Relaxed structures: amorphous Ge18Sb11Te71

A learned potential made each cell by melting and quenching, and set its density. DFT then relaxed only the atoms.

A cell of the glass (Ge14Sb8Te55), relaxed in r2SCAN-D3:
77
Lattice="13.893 0 0 0 13.893 0 0 0 13.893" pbc="T T T"
Sb 3.144 5.487 0.008
Te 2.22 10.459 0.125
Sb 10.596 0.282 0.354
Te 1.685 0.467 1.115
Te 4.825 8.495 1.122
Sb 7.52 11.692 1.202
Te 10.951 5.799 1.503
Ge 3.557 12.366 1.591
Ge 3.65 2.134 1.682
Te 0.76 7.246 1.878
Te 12.471 3.471 2.056
Ge 11.845 10.254 2.162
Te 12.431 12.827 2.246
Te 8.354 0.203 2.485
Te 6.765 4.874 3.005
Te 2.94 4.26 3.11
Te 6.69 7.679 3.06
Ge 0.41 4.963 3.166
Te 9.474 10.131 3.161
Te 4.985 0.833 3.514
Te 13.377 9.226 4.047
Te 9.189 4.13 4.1
Te 2.64 11.405 4.216
Ge 10.17 12.715 4.175
Te 0.26 1.164 4.677
Te 5.409 11.36 4.653
Ge 2.761 0.125 4.949
Te 11.095 1.734 5.193
Te 3.383 7.537 5.306
Te 13.619 5.344 5.683
Te 12.653 11.274 5.88
Sb 5.829 8.845 5.967
Te 10.366 7.715 6.215
Te 6.981 1.362 6.446
Ge 0.875 3.086 6.37
Ge 8.146 3.686 6.463
Te 3.472 3.268 6.56
Te 8.391 11.478 6.624
Te 6.534 5.769 6.794
Ge 10.648 10.149 7.137
Te 3.12 13.115 7.382
Te 11.168 0.742 7.808
Ge 8.71 13.848 7.798
Te 2.852 6.925 7.944
Ge 8.72 6.61 7.957
Sb 0.29 8.116 8.058
Ge 2.962 1.552 8.454
Te 9.795 4.169 8.604
Te 0.35 2.169 8.799
Te 5.265 9.204 8.872
Te 6.225 11.833 9.496
Te 13.124 6.058 9.682
Te 11.059 10.183 9.731
Te 13.283 11.804 9.721
Te 8.083 8.218 9.894
Te 1.406 9.89 9.882
Te 5.71 4.116 10.007
Ge 7.946 2.829 10.204
Te 8.106 0.178 10.345
Sb 1.704 4.73 10.346
Te 4.099 1.932 10.803
Te 2.422 13.168 11.023
Te 3.383 6.855 11.417
Te 10.099 6.836 11.552
Te 12.311 0.547 11.766
Te 11.486 3.239 11.914
Sb 4.594 11.486 11.863
Te 8.842 3.067 12.675
Te 0.932 3.884 12.943
Te 6.562 9 12.871
Ge 0.759 12.539 13.047
Te 9.474 11.942 13.077
Sb 12.886 6.778 13.529
Te 5.705 13.464 13.458
Te 12.108 9.508 13.595
Te 8.399 6.9 13.735
Te 5.094 3.294 13.751

A cell of the glass (Ge14Sb10Te57), relaxed in r2SCAN-D3:
81
Lattice="14.1296 0 0 0 14.1296 0 0 0 14.1296" pbc="T T T"
Te 5.369 12.461 0.01
Te 13.288 5.595 0.093
Te 1.365 11.501 0.089
Sb 2.82 13.969 0.139
Te 12.856 12.307 0.77
Te 9.863 8.208 1.02
Ge 1.518 5.485 1.265
Te 13.286 2.763 1.456
Te 5.313 5.701 1.627
Te 9.315 4.431 1.907
Te 2.63 7.792 1.898
Te 6.198 9.678 2.277
Te 8.772 12.438 2.276
Sb 10.271 0.679 2.442
Te 6.588 1.136 2.433
Ge 6.841 3.781 2.566
Sb 11.212 10.378 2.854
Te 2.412 14.127 2.902
Ge 3.523 2.444 2.97
Te 12.307 6.323 3.072
Te 13.588 8.71 3.076
Sb 13.023 13.981 3.095
Ge 7.834 7.781 3.303
Te 1.46 4.282 3.594
Sb 3.764 6.185 4.05
Ge 5.283 9.987 4.662
Te 2.67 10.348 4.756
Te 12.456 2.862 4.874
Te 9.46 9.366 4.965
Te 12.482 11.974 5.035
Ge 9.023 12.06 4.995
Te 6.48 4.217 5.167
Sb 6.491 1.222 5.329
Te 9.977 1.462 5.26
Te 3.507 1.639 5.636
Te 9.293 5.353 5.744
Te 6.139 7.753 5.716
Te 6.359 12.142 5.747
Te 12.075 6.095 6.033
Te 1.739 7.487 6.469
Te 0.067 1.64 6.759
Te 2.627 12.163 6.874
Te 3.651 3.953 7.328
Ge 11.668 0.119 7.381
Te 12.072 8.565 7.526
Te 1.142 4.992 7.606
Te 9.623 12.251 7.991
Sb 3.835 8.121 8.359
Te 10.192 2.232 8.648
Sb 9.296 5.606 8.625
Te 8.511 8.465 8.606
Te 6.148 0.872 8.791
Ge 2.662 10.487 8.889
Te 1.626 0.279 9.146
Te 6.663 4.658 9.069
Sb 6.824 12.293 9.089
Te 12.514 6.832 9.621
Te 0.285 10.43 9.965
Te 12.703 13.599 10.393
Te 13.645 3.704 10.464
Ge 10.284 12.414 10.511
Te 6.664 8.613 10.602
Ge 7.966 1.698 10.685
Ge 11.741 1.935 10.735
Te 2.817 7 10.703
Te 3.952 11.966 10.655
Te 3.229 1.743 10.831
Ge 0.399 8.032 10.931
Te 10.749 9.951 11.371
Sb 6.5 5.739 11.679
Te 8.02 13.15 11.713
Te 9.318 5.734 12.031
Ge 1.349 2.916 12.178
Te 4.27 10.277 12.885
Te 6.489 2.776 13.049
Te 10.448 1.591 13.053
Te 14.011 8.348 13.45
Te 8.86 10 13.363
Te 0 1.146 13.51
Ge 8.899 3.635 13.57
Te 3.07 4.206 13.734

A cell of the glass (Ge15Sb8Te57), relaxed in r2SCAN-D3:
80
Lattice="14.0653 0 0 0 14.0653 0 0 0 14.0653" pbc="T T T"
Ge 5.701 3.981 0.072
Te 5.204 13.484 0.217
Ge 0.881 14.057 0.158
Ge 10.935 8.719 0.75
Ge 13.159 3.194 1.087
Ge 6.853 11.559 1.077
Te 1.67 2.247 1.315
Te 1.345 11.997 1.685
Te 8.903 13.079 1.687
Te 11.704 1.075 2.118
Te 6.099 2.296 2.158
Ge 0.002 6.803 2.259
Te 8.841 8.715 2.252
Te 12.93 9.162 2.377
Ge 3.739 12.776 2.459
Te 5.265 10.577 2.918
Te 6.171 6.262 3.076
Te 2.403 7.364 3.154
Sb 4.237 4.206 3.271
Te 12.714 4.785 3.267
Te 8.471 4.755 3.529
Te 7.759 0.244 3.96
Sb 10.106 7.019 4.138
Sb 0.935 0.953 4.4
Te 11.862 12.023 4.743
Te 3.574 0.009 4.807
Te 11.075 2.138 4.799
Te 1.411 3.772 5.041
Te 1.802 10.639 5.602
Te 6.451 12.304 5.557
Te 4.887 8.055 5.772
Te 8.313 8.532 5.752
Sb 1.928 7.808 5.99
Te 4.076 3.719 6.081
Ge 11.777 0.085 6.26
Te 12.775 8.177 6.482
Ge 13.352 10.685 6.453
Te 7.191 3.58 6.636
Te 13.258 3.892 6.988
Te 0.299 0.247 7.13
Te 7.498 6.313 7.407
Te 9.716 10.994 7.41
Te 10.352 5.982 7.587
Te 5.224 10.162 7.566
Te 6.538 0.074 7.675
Te 3.615 0.103 7.919
Te 9.942 13.813 8.122
Te 10.489 3.248 8.254
Ge 2.807 11.358 8.31
Te 13.365 11.53 8.948
Ge 0.138 3.657 9.427
Te 6.657 3.76 9.438
Te 2.106 8.286 9.362
Te 2.699 4.168 9.471
Te 8.396 9.932 9.548
Sb 13.3 8.876 9.869
Te 13.432 1.326 10.301
Te 4.97 11.507 10.491
Sb 9.411 4.432 10.668
Te 5.747 7.334 10.911
Te 12.716 5.11 10.995
Te 10.183 8.353 10.961
Ge 3.933 9.138 10.985
Te 1.903 13.68 11.806
Te 5.315 2.35 12.06
Sb 2.652 3.215 12.159
Ge 12.348 2.523 12.445
Te 9.713 2.305 12.465
Te 13.639 10.006 12.518
Ge 3.682 12.033 12.705
Te 9.748 12.322 12.665
Ge 11.047 10.087 12.76
Te 7.463 9.996 13.152
Te 3.077 9.573 13.438
Te 7.82 5.479 13.461
Te 12.398 13.929 13.536
Sb 5.9 7.638 13.696
Te 3.388 5.486 13.791
Te 0.011 6.136 13.77
Te 11.228 6.231 13.972

A cell of the glass (Ge14Sb8Te55), relaxed in r2SCAN-D3:
77
Lattice="13.893 0 0 0 13.893 0 0 0 13.893" pbc="T T T"
Te 0.83 2.555 0.027
Sb 5.797 7.55 0.17
Sb 11.814 12.672 0.237
Te 6.581 12.795 0.327
Te 9.935 6.022 0.773
Te 3.569 5.71 0.896
Sb 13.401 8.732 0.984
Te 7.065 3.192 1.128
Te 3.222 1.716 1.481
Ge 7.357 5.769 1.477
Te 11.774 1.521 1.568
Te 9.379 12.01 1.705
Te 10.388 8.232 2.424
Te 3.228 9.245 2.368
Te 13.49 11.54 2.478
Te 3.314 12.021 2.846
Ge 5.955 11.989 2.781
Ge 9.663 0.372 3.112
Te 1.1 7.831 3.42
Te 9.239 3.06 3.718
Te 13.156 5.218 3.682
Te 6.74 9.571 3.657
Te 6.953 6.131 4.017
Ge 2.67 2.141 4.107
Te 6.999 0.056 4.222
Sb 11.322 10.856 4.168
Ge 6.481 3.401 4.407
Te 0.217 1.354 4.514
Sb 10.573 6.183 4.459
Te 3.325 4.547 4.954
Te 10.977 13.447 5.239
Ge 13.034 3.449 5.617
Te 3.84 0.258 5.679
Te 1.112 11.732 5.999
Ge 5.689 9.363 6.134
Te 10.509 2.845 6.183
Ge 8.03 12.27 6.212
Te 3.247 8.4 6.297
Te 12.806 10.097 6.501
Te 11.567 7.178 6.941
Te 6.826 3.419 7.114
Te 5.522 11.684 7.18
Ge 4.262 3.671 7.298
Te 7.375 7.68 7.324
Ge 1.298 6.027 7.461
Te 2.992 1.482 7.94
Te 13.677 3.862 8.078
Te 8.4 13.871 8.357
Te 12.566 0.312 8.456
Te 9.763 5.536 8.495
Ge 2.636 9.279 8.733
Te 1.704 11.77 8.658
Te 10.586 12.256 8.811
Te 3.443 5.392 9.04
Te 8.206 9.443 9.235
Te 0.572 7.808 9.475
Te 4.476 9.313 10.639
Te 4.944 12.044 10.662
Te 8.193 3.677 10.864
Ge 12.403 0.719 11.003
Te 6.096 1.967 10.987
Te 10.429 6.36 11.03
Ge 8.26 7.842 11.303
Te 2.185 3.568 11.532
Ge 0.24 10.721 11.509
Te 6.199 6.05 11.638
Te 12.457 3.238 11.75
Te 9.987 0.027 11.855
Te 0.49 13.328 12.283
Sb 1.989 6.536 12.367
Te 11.794 10.027 12.596
Te 4.004 12.956 13.087
Sb 4.772 3.509 13.164
Te 8.054 9.457 13.238
Sb 10.115 2.557 13.325
Te 1.914 9.547 13.424
Te 13.464 6.073 13.67

A cell of the glass (Ge14Sb10Te57), relaxed in r2SCAN-D3:
81
Lattice="14.1296 0 0 0 14.1296 0 0 0 14.1296" pbc="T T T"
Te 7.601 12.582 0.098
Ge 4.261 4.474 0.307
Te 11.28 2.181 0.489
Te 7.68 1.601 0.695
Te 1.978 5.723 0.674
Te 12.889 12.743 0.841
Ge 10.33 4.548 1.115
Te 12.56 5.954 1.101
Te 6.672 8.064 1.273
Te 3.081 11.705 1.88
Te 9.946 11.983 1.885
Te 1.296 2.2 2
Te 9.248 8.248 2.276
Ge 1.589 9.563 2.274
Sb 5.294 1.599 2.428
Te 5.365 4.403 2.684
Sb 12.663 1.027 3.17
Te 1.43 4.743 3.219
Te 13.33 9.281 3.222
Te 9.388 4.11 3.493
Te 3.437 8.103 3.487
Te 10.034 14.063 3.73
Te 6.249 10.868 3.846
Ge 8.839 6.608 4.206
Te 3.743 12.011 4.612
Te 0.341 13.096 4.598
Te 6.796 1.051 4.765
Sb 12.481 11.218 5.1
Te 3.016 1.788 5.209
Te 12.978 2.981 5.248
Te 6.517 6.979 5.291
Te 6.617 4.056 5.573
Te 10.848 7.571 5.572
Te 8.179 11.497 5.643
Te 2.029 7.299 5.669
Ge 4.709 0.005 6.365
Ge 0.621 0.547 6.883
Te 10.656 3.183 6.858
Sb 4.025 3.885 6.853
Ge 10.551 12.974 7.208
Ge 8.149 9.356 7.338
Te 2.037 9.543 7.32
Ge 11.161 5.717 7.386
Te 13.468 10.091 7.495
Te 13.547 6.423 8.116
Te 8.351 0.114 8.409
Te 2.248 13.03 8.355
Te 1.28 3.072 8.547
Te 5.968 10.758 8.46
Te 12.409 0.29 8.557
Te 5.192 1.967 8.587
Te 10.259 10.665 8.715
Te 4.937 7.024 8.923
Te 8.127 3.981 9.016
Te 9.581 6.268 9.387
Sb 2.798 1.067 10.047
Ge 14.119 4.769 10.034
Sb 8.117 11.967 10.32
Ge 5.657 9.031 10.408
Te 9.337 1.689 10.517
Sb 3.91 5.025 10.61
Ge 12.573 13.288 10.875
Te 13.997 11.143 11.039
Te 12.11 3.867 11.338
Te 1.542 6.36 11.435
Te 8.099 8.913 11.406
Te 5.654 13.447 11.79
Te 0.095 0.986 12.054
Te 10.269 13.221 12.085
Sb 6.417 2.005 12.265
Sb 11.683 6.759 12.607
Te 4.449 9.875 12.575
Te 5.563 5.912 12.674
Te 9.16 5.593 13.144
Te 3.717 2.208 13.281
Ge 13.093 10.627 13.431
Te 10.778 9.502 13.469
Ge 6.904 9.973 13.58
Sb 13.833 3.442 13.91
Te 0.891 8.926 13.951
Te 1.348 13.558 14.06

A cell of the glass (Ge15Sb8Te57), relaxed in r2SCAN-D3:
80
Lattice="14.0653 0 0 0 14.0653 0 0 0 14.0653" pbc="T T T"
Te 11.492 2.368 0.172
Te 7.979 11.321 0.347
Te 1.545 9.801 0.361
Sb 9.724 13.733 0.444
Ge 4.146 9.928 0.696
Te 7.281 1.057 1.077
Te 12.003 6.478 1.088
Te 0.245 13.101 1.24
Te 0.491 4.365 1.557
Te 4.263 12.498 1.64
Ge 12.745 0.996 2.043
Sb 7.672 8.991 2.117
Te 3.758 1.935 2.222
Te 10.153 4.871 2.297
Te 4.859 8.174 2.412
Sb 3.154 4.729 2.5
Ge 6.85 12.814 2.491
Te 1.113 8.249 2.596
Te 10.666 13.826 3.142
Te 11.426 9.907 3.296
Te 13.904 2.674 3.711
Ge 0.809 12.351 3.696
Sb 8.078 2.258 3.753
Te 8.811 6.544 4.145
Ge 13.949 10.028 4.066
Te 3.326 11.746 4.21
Te 7.207 10.675 4.465
Te 6.197 4.211 4.645
Te 6.616 0.275 5.048
Sb 4.262 2.211 5.001
Ge 10.936 7.87 4.975
Te 2.367 4.675 5.227
Te 12.855 6.079 5.189
Te 0.125 0.154 5.493
Ge 10.071 11.498 5.452
Te 10.448 2.408 5.964
Te 4.055 7.828 6.214
Te 6.76 8.411 6.233
Te 0.185 8.967 6.44
Ge 11.779 4.502 7
Te 10.175 9.253 7.024
Te 1.782 11.325 6.989
Te 12.425 12.66 7.053
Te 3.717 13.646 7.503
Te 8.848 12.923 7.894
Ge 3.398 9.567 8.109
Sb 10.994 0.797 8.199
Te 13.659 3.14 8.182
Te 10.36 6.062 8.521
Te 5.741 1.931 8.629
Te 5.398 11.256 8.615
Te 7.857 3.783 8.738
Ge 0.258 6.974 8.938
Te 2.359 4.907 9.007
Te 2.375 1.041 9.538
Te 4.776 6.309 9.485
Te 7.498 9.527 9.77
Te 1.785 8.859 10.103
Te 0.779 12.865 10.087
Te 11.625 9.947 10.237
Sb 6.559 13.849 10.302
Sb 9.262 11.546 10.422
Ge 11.403 4.423 10.459
Ge 7.938 3.475 11.299
Te 8.807 1.018 11.5
Te 13.28 6.203 11.462
Ge 1.488 4.833 11.575
Te 12.665 13.671 11.606
Ge 12.831 2.279 11.788
Te 3.072 11.817 11.823
Ge 5.082 5.798 12.008
Te 4.475 0.023 12.362
Te 1.364 2.377 12.402
Te 9.598 5.031 12.449
Te 5.302 9.629 12.421
Te 5.741 3.389 12.675
Te 6.96 7.369 12.869
Te 11.937 10.33 12.978
Te 2.849 6.236 13.274
Te 10.249 8.333 13.84
